Relaxed structures from a DFT study of the Σ5 (790)/(11 -3 0)[001] asymmetric tilt grain boundary in bcc Ta

They can include metastable forms and reference structures, such as a clean host or a free molecule. Learned potentials proposed many of the starting structures, and made any amorphous part.

One form of the boundary (Ta106), relaxed in r2SCAN:
106
Lattice="3.3048 0 0 1.6524 18.8404 0.0168 0 -3.9116 31.1439" pbc="T T T"
Ta 2.479 17.676 0.148
Ta 4.131 15.368 0.412
Ta 2.479 13.042 0.675
Ta 4.131 10.705 1.011
Ta 2.479 8.408 1.331
Ta 0.826 6.094 1.635
Ta 2.479 3.779 1.904
Ta 0.826 1.467 2.169
Ta 4.131 17.965 2.475
Ta 2.479 15.673 2.737
Ta 4.131 13.337 2.972
Ta 2.479 10.983 3.31
Ta 0.826 8.688 3.73
Ta 2.479 6.384 3.921
Ta 0.826 4.089 4.256
Ta 2.479 1.746 4.449
Ta 2.479 18.232 4.784
Ta 2.479 13.643 5.189
Ta 4.131 15.939 5.152
Ta 4.131 11.26 5.547
Ta 0.826 6.574 6.102
Ta 2.479 8.868 6.258
Ta 0.826 2.054 6.648
Ta 2.479 4.391 6.749
Ta 2.479 -0.388 7.001
Ta 4.131 13.704 7.324
Ta 2.479 15.982 7.744
Ta 4.131 10.41 8.064
Ta 0.826 7.275 8.689
Ta 2.479 2.04 8.778
Ta 2.479 12.494 9.135
Ta 0.826 4.262 9.315
Ta 2.479 -1.182 9.513
Ta 2.479 9.278 9.93
Ta 4.131 14.627 10.131
Ta 0.826 0.92 10.635
Ta 2.479 6.146 10.72
Ta 4.131 11.361 11.117
Ta 2.479 16.57 11.413
Ta 2.479 3.056 11.595
Ta 4.131 8.155 11.908
Ta 2.479 13.42 12.242
Ta 2.479 -0.194 12.596
Ta 0.826 5.019 12.759
Ta 2.479 10.196 13.126
Ta 4.131 15.415 13.401
Ta 0.826 1.872 13.707
Ta 2.479 7.034 13.952
Ta 4.131 12.232 14.277
Ta 0.826 -1.36 14.583
Ta 2.479 3.881 14.822
Ta 4.131 9.055 15.15
Ta 2.479 14.261 15.414
Ta 2.479 0.695 15.733
Ta 0.826 5.901 15.997
Ta 2.479 11.076 16.325
Ta 4.131 16.316 16.564
Ta 0.826 2.725 16.87
Ta 2.479 7.922 17.195
Ta 4.131 13.085 17.44
Ta 0.826 -0.458 17.746
Ta 2.479 4.761 18.021
Ta 4.131 9.937 18.389
Ta 2.479 15.151 18.551
Ta 2.479 1.537 18.906
Ta 0.826 6.801 19.24
Ta 2.479 11.901 19.552
Ta 2.479 -1.614 19.734
Ta 0.826 3.596 20.03
Ta 2.479 8.81 20.427
Ta 4.131 14.037 20.512
Ta 0.826 0.329 21.017
Ta 2.479 5.678 21.217
Ta 0.826 -2.702 21.618
Ta 4.131 10.694 21.832
Ta 2.479 2.462 22.012
Ta 2.479 12.917 22.37
Ta 4.131 7.682 22.459
Ta 0.826 4.547 23.084
Ta 2.479 -1.025 23.403
Ta 0.826 1.253 23.824
Ta 2.479 15.345 24.147
Ta 2.479 10.566 24.398
Ta 4.131 12.903 24.5
Ta 2.479 6.088 24.889
Ta 4.131 8.383 25.046
Ta 0.826 3.697 25.6
Ta 0.826 -0.982 25.996
Ta 2.479 1.313 25.958
Ta 2.479 -3.276 26.364
Ta 2.479 13.211 26.698
Ta 4.131 10.867 26.891
Ta 2.479 8.573 27.227
Ta 4.131 6.268 27.417
Ta 2.479 3.973 27.837
Ta 0.826 1.619 28.175
Ta 2.479 -0.717 28.411
Ta 0.826 -3.008 28.672
Ta 4.131 13.489 28.979
Ta 2.479 11.178 29.244
Ta 4.131 8.862 29.512
Ta 2.479 6.548 29.816
Ta 0.826 4.252 30.136
Ta 2.479 1.914 30.472
Ta 0.826 -0.412 30.735
Ta 2.479 -2.72 30.999

One form of the boundary (Ta107), relaxed in r2SCAN:
107
Lattice="3.3048 0 0 1.6524 18.8404 0.0117 -1.6524 1.3009 31.4365" pbc="T T T"
Ta 4.131 17.676 0.149
Ta 2.479 15.369 0.413
Ta 4.131 13.042 0.676
Ta 2.479 10.704 1.011
Ta 0.826 8.408 1.331
Ta 2.479 6.093 1.635
Ta 0.826 3.778 1.903
Ta 2.479 1.466 2.168
Ta 2.479 17.964 2.476
Ta 4.131 15.673 2.737
Ta 2.479 13.336 2.972
Ta 0.826 10.982 3.309
Ta 2.479 8.687 3.731
Ta 0.826 6.382 3.92
Ta 2.479 4.087 4.255
Ta 0.826 1.744 4.447
Ta 4.131 18.231 4.786
Ta 4.131 13.644 5.189
Ta 2.479 15.939 5.154
Ta 2.479 11.261 5.546
Ta 2.479 6.573 6.101
Ta 0.826 8.868 6.26
Ta 2.479 2.052 6.644
Ta 0.826 4.391 6.751
Ta 2.479 18.45 7.007
Ta 2.479 13.704 7.323
Ta 4.131 15.979 7.75
Ta 2.479 10.412 8.062
Ta 2.479 7.276 8.686
Ta 0.826 2.036 8.771
Ta 0.826 12.497 9.135
Ta 2.479 4.256 9.315
Ta 2.479 17.647 9.519
Ta 0.826 9.282 9.927
Ta 2.479 14.623 10.14
Ta 2.479 0.906 10.628
Ta 0.826 6.142 10.714
Ta 2.479 11.366 11.113
Ta 0.826 16.562 11.426
Ta 0.826 3.039 11.594
Ta 2.479 8.159 11.897
Ta 0.826 13.417 12.255
Ta 2.479 18.627 12.597
Ta 2.479 5.014 12.742
Ta 0.826 10.2 13.12
Ta 2.479 15.411 13.421
Ta 2.479 1.849 13.7
Ta 0.826 7.033 13.936
Ta 2.479 12.249 14.28
Ta 0.826 17.45 14.613
Ta 0.826 3.867 14.788
Ta 2.479 9.06 15.138
Ta 0.826 14.274 15.451
Ta 0.826 0.66 15.718
Ta 2.479 5.886 15.985
Ta 0.826 11.101 16.298
Ta 2.479 16.294 16.648
Ta 2.479 2.711 16.823
Ta 0.826 7.911 17.155
Ta 2.479 13.128 17.5
Ta 0.826 18.311 17.735
Ta 0.826 4.75 18.015
Ta 2.479 9.961 18.315
Ta 0.826 15.146 18.694
Ta 0.826 1.534 18.839
Ta 2.479 6.744 19.181
Ta 0.826 12.002 19.538
Ta 2.479 17.122 19.841
Ta 2.479 3.599 20.01
Ta 0.826 8.795 20.322
Ta 2.479 14.019 20.722
Ta 0.826 19.255 20.807
Ta 0.826 5.538 21.296
Ta 2.479 10.879 21.509
Ta 0.826 2.514 21.917
Ta 0.826 15.905 22.12
Ta 2.479 7.663 22.3
Ta 0.826 12.884 22.75
Ta 2.479 18.125 22.664
Ta 0.826 9.749 23.373
Ta -0.826 4.181 23.685
Ta 0.826 6.457 24.112
Ta 0.826 1.71 24.429
Ta 2.479 15.77 24.684
Ta 0.826 18.108 24.791
Ta 2.479 11.293 25.176
Ta 0.826 13.588 25.335
Ta 0.826 8.9 25.89
Ta -0.826 6.517 26.247
Ta 0.826 4.222 26.282
Ta -0.826 1.929 26.649
Ta 2.479 18.417 26.988
Ta 0.826 16.073 27.181
Ta 2.479 13.779 27.515
Ta 0.826 11.474 27.705
Ta 2.479 9.179 28.127
Ta 0.826 6.824 28.464
Ta -0.826 4.488 28.698
Ta 0.826 2.197 28.959
Ta 0.826 18.695 29.268
Ta 2.479 16.383 29.533
Ta 0.826 14.067 29.801
Ta 2.479 11.753 30.105
Ta 0.826 9.456 30.424
Ta -0.826 7.119 30.76
Ta 0.826 4.792 31.023
Ta -0.826 2.485 31.287

One form of the boundary (Ta107), relaxed in r2SCAN:
107
Lattice="3.3048 0 -0.0005 1.6524 18.8404 0.0065 -0.322 -3.4883 31.4687" pbc="T T T"
Ta 4.131 17.68 0.139
Ta 2.482 15.352 0.447
Ta 4.145 13.04 0.727
Ta 2.492 10.732 1.013
Ta 0.824 8.401 1.311
Ta 2.467 6.108 1.611
Ta 0.816 3.795 1.872
Ta 2.469 1.447 2.159
Ta 2.469 17.956 2.451
Ta 4.126 15.622 2.759
Ta 2.487 13.339 3.07
Ta 4.158 11.045 3.339
Ta 2.503 8.698 3.606
Ta 0.818 6.411 3.984
Ta 2.458 4.076 4.148
Ta 0.804 1.718 4.44
Ta 4.108 18.24 4.775
Ta 2.456 15.898 5.043
Ta 4.123 13.619 5.503
Ta 2.525 11.311 5.606
Ta 0.961 8.964 5.88
Ta 0.779 4.333 6.357
Ta 2.45 6.643 6.496
Ta 2.443 1.892 6.741
Ta 0.779 -0.403 7.111
Ta 4.094 16.138 7.226
Ta 4.104 11.65 7.784
Ta 2.415 14.004 8.228
Ta 3.187 8.94 8.291
Ta 2.4 4.042 8.489
Ta 0.715 6.171 9.146
Ta 2.384 0.493 9.22
Ta 2.289 11.069 9.868
Ta 3.985 16.316 9.854
Ta 0.713 2.696 10.265
Ta 2.21 7.981 10.605
Ta 3.996 13.225 10.652
Ta 0.695 -0.495 11.165
Ta 2.339 4.819 11.349
Ta 3.912 9.998 11.813
Ta 2.342 15.187 11.855
Ta 2.342 1.586 12.265
Ta 0.653 6.783 12.563
Ta 2.311 12.08 12.818
Ta 3.983 17.201 13.104
Ta 0.681 3.609 13.413
Ta 2.295 8.839 13.754
Ta 3.974 14.078 13.934
Ta 0.674 0.409 14.303
Ta 2.329 5.617 14.557
Ta 3.954 10.913 14.902
Ta 2.318 16.097 15.132
Ta 2.325 2.432 15.463
Ta 3.968 7.682 15.734
Ta 2.306 12.932 16.007
Ta 2.313 -0.734 16.338
Ta 0.676 4.451 16.567
Ta 2.302 9.746 16.913
Ta 3.957 14.954 17.167
Ta 0.657 1.285 17.536
Ta 2.336 6.524 17.716
Ta 3.95 11.755 18.057
Ta 0.648 -1.838 18.366
Ta 2.32 3.283 18.652
Ta 3.978 8.58 18.906
Ta 2.289 13.777 19.205
Ta 2.289 0.176 19.614
Ta 0.719 5.366 19.657
Ta 2.292 10.544 20.121
Ta 3.936 15.859 20.305
Ta 0.635 2.139 20.818
Ta 2.421 7.382 20.865
Ta 3.918 12.667 21.205
Ta 0.646 -0.953 21.615
Ta 2.341 4.294 21.602
Ta 3.916 9.193 22.324
Ta 2.247 14.87 22.25
Ta 2.231 11.322 22.981
Ta 2.216 1.359 23.242
Ta 1.443 6.424 23.178
Ta 0.527 3.714 23.686
Ta 0.537 -0.774 24.244
Ta 3.852 15.766 24.359
Ta 2.188 13.472 24.729
Ta 2.181 8.72 24.974
Ta 3.852 11.03 25.113
Ta 3.67 6.399 25.59
Ta 2.106 4.052 25.864
Ta 0.508 1.744 25.966
Ta 2.174 -0.535 26.427
Ta 0.523 -2.877 26.695
Ta 3.827 13.645 27.03
Ta 2.173 11.288 27.321
Ta 3.813 8.953 27.486
Ta 2.128 6.666 27.864
Ta 0.473 4.318 28.131
Ta 2.144 2.024 28.4
Ta 0.505 -0.258 28.711
Ta 2.162 -2.592 29.019
Ta 2.162 13.916 29.311
Ta 3.815 11.568 29.598
Ta 2.163 9.255 29.859
Ta 3.807 6.962 30.159
Ta 2.139 4.631 30.456
Ta 0.486 2.323 30.743
Ta 2.149 0.012 31.023
Ta 0.5 -2.317 31.331

One form of the boundary (Ta108), relaxed in r2SCAN:
108
Lattice="3.3048 0 0 1.6524 18.8404 0.005 0 -2.3507 31.6978" pbc="T T T"
Ta 2.479 17.672 0.168
Ta 4.131 15.354 0.465
Ta 2.479 13.036 0.725
Ta 4.131 10.704 1.021
Ta 2.479 8.42 1.329
Ta 0.826 6.12 1.588
Ta 2.479 3.768 1.843
Ta 0.826 1.433 2.139
Ta 4.131 17.936 2.459
Ta 2.479 15.652 2.788
Ta 4.131 13.348 3.056
Ta 2.479 10.989 3.32
Ta 0.826 8.714 3.767
Ta 2.479 6.391 3.864
Ta 0.826 4.048 4.128
Ta 2.479 1.717 4.451
Ta 2.479 18.213 4.731
Ta 4.131 15.939 5.21
Ta 2.479 13.6 5.332
Ta 4.131 11.257 5.503
Ta 0.826 6.701 6.067
Ta 2.479 4.177 6.416
Ta 2.479 9.041 6.468
Ta 0.826 1.901 6.775
Ta 2.479 -0.392 6.918
Ta 4.131 14.093 7.475
Ta 2.479 16.368 8.041
Ta 2.479 6.197 8.188
Ta 4.131 11.196 8.151
Ta 2.479 2.697 8.919
Ta 0.826 8.241 8.943
Ta 2.479 13.273 9.445
Ta 2.479 -0.317 9.559
Ta 0.826 4.869 9.99
Ta 2.479 10.146 10.167
Ta 4.131 15.388 10.361
Ta 0.826 1.695 10.873
Ta 2.479 6.962 11.089
Ta 4.131 12.156 11.381
Ta 2.479 17.36 11.55
Ta 2.479 3.755 11.984
Ta 4.131 8.981 12.199
Ta 2.479 14.221 12.49
Ta 2.479 0.518 12.802
Ta 0.826 5.786 13.131
Ta 2.479 11.013 13.395
Ta 4.131 16.235 13.613
Ta 0.826 2.565 14.011
Ta 2.479 7.815 14.244
Ta 4.131 13.058 14.54
Ta 0.826 -0.595 14.831
Ta 2.479 4.614 15.152
Ta 4.131 9.843 15.417
Ta 2.479 15.087 15.662
Ta 2.479 1.411 16.036
Ta 0.826 6.655 16.281
Ta 2.479 11.884 16.547
Ta 4.131 17.093 16.868
Ta 0.826 3.441 17.158
Ta 2.479 8.683 17.454
Ta 4.131 13.933 17.687
Ta 0.826 0.263 18.085
Ta 2.479 5.485 18.303
Ta 4.131 10.712 18.567
Ta 2.479 15.98 18.896
Ta 2.479 2.277 19.209
Ta 0.826 7.518 19.499
Ta 2.479 12.743 19.715
Ta 2.479 -0.862 20.149
Ta 0.826 4.342 20.317
Ta 2.479 9.536 20.61
Ta 4.131 14.803 20.825
Ta 0.826 1.11 21.337
Ta 2.479 6.352 21.531
Ta 4.131 11.629 21.708
Ta 2.479 16.816 22.14
Ta 2.479 3.226 22.254
Ta 4.131 8.257 22.755
Ta 2.479 13.801 22.78
Ta 0.826 5.302 23.547
Ta 2.479 10.301 23.51
Ta 2.479 0.13 23.658
Ta 0.826 2.405 24.223
Ta 2.479 16.89 24.781
Ta 4.131 14.597 24.924
Ta 2.479 7.457 25.231
Ta 2.479 12.321 25.283
Ta 4.131 9.797 25.632
Ta 0.826 5.241 26.196
Ta 2.479 2.898 26.366
Ta 0.826 0.559 26.489
Ta 2.479 -1.715 26.967
Ta 2.479 14.781 27.247
Ta 4.131 12.451 27.57
Ta 2.479 10.107 27.834
Ta 4.131 7.784 27.931
Ta 2.479 5.509 28.378
Ta 0.826 3.15 28.642
Ta 2.479 0.846 28.91
Ta 0.826 -1.438 29.239
Ta 4.131 15.065 29.559
Ta 2.479 12.73 29.856
Ta 4.131 10.378 30.11
Ta 2.479 8.078 30.37
Ta 0.826 5.794 30.678
Ta 2.479 3.463 30.974
Ta 0.826 1.144 31.233
Ta 2.479 -1.174 31.53
